Crystal record: Sr3Ag2Sn2P4 (P-3m1)

This crystal was modelled from Sr3Ag2Zn2P4 (P-3m1; itself a constructed crystal) by replacing Zn by Sn.

We optimised the atoms and lattice with plane-wave PBEsol in our DFT code, keeping the symmetry. For comparison we relaxed it with the hybrid HSE06 (our DFT code) and the machine-learned potential PET-OMat-S.

Computing times, on virtual CPUs of a shared AMD EPYC server
Method | k-points | One run
PBEsol (our DFT code) | 9×9×2 | 23 s on 1 CPU
r2SCAN (our DFT code) | 9×9×2 | 38 s on 1 CPU
rMS-RPBEl (VASP) | 9×9×2 | not given
HSEsol (VASP) | 5×5×1 | not given
HSE06 (our DFT code) | 9×9×2 | 29 s on 8 CPUs
PET-OMat-S | n/a | under 1 s on 1 CPU
One run is the wall time to compute the 11-atom cell from scratch, at fixed geometry with those k-points, plus any analysis of its bands, orbitals and charges, which differs between methods.

PBEsol: This metal's shear constants change too much with the k-mesh or smearing to give. The formation energy's elemental references include orthorhombic P. HSE06 tends to make a metal's bands too wide and its moments too large, so a GGA is often nearer to measurement. The density of states is a broadened average over interpolated bands, and can be 20% or more from the value at the Fermi level itself.

Property | PBEsol | HSE06 | PET-OMat-S
Formation energy (eV/atom) | −0.525 | −0.515 | −0.511
Volume per atom (Å³) | 23.71 | 24.75 | 25.36
Bulk modulus (GPa) | 50 | n/a | 43
Density of states within 0.4 eV of E_F (states/eV per atom) | 0.31 | 0.19 | n/a
Highest phonon at Γ (cm⁻¹) | 284 | 297 | 259

It has no band gap in PBEsol. It has none in HSE06 either.

At 0 K, PBEsol finds no imaginary vibration at the zone centre, though r2SCAN in our DFT code finds it unstable, with imaginary vibration at the zone centre (down to 29i cm⁻¹).

data_Sr3Ag2Sn2P4
_symmetry_space_group_name_H-M 'P-3m1'
_symmetry_Int_Tables_number 164
_cell_length_a 4.589
_cell_length_b 4.589
_cell_length_c 14.306
_cell_angle_alpha 90
_cell_angle_beta 90
_cell_angle_gamma 120
loop_
_atom_site_label
_atom_site_fract_x
_atom_site_fract_y
_atom_site_fract_z
P1 0.3333 0.6667 0.3972
P2 0.6667 0.3333 0.1378
Sn1 0.6667 0.3333 0.4209
Sr1 0 0 0
Sr2 0 0 0.2724
Ag1 0.3333 0.6667 0.1395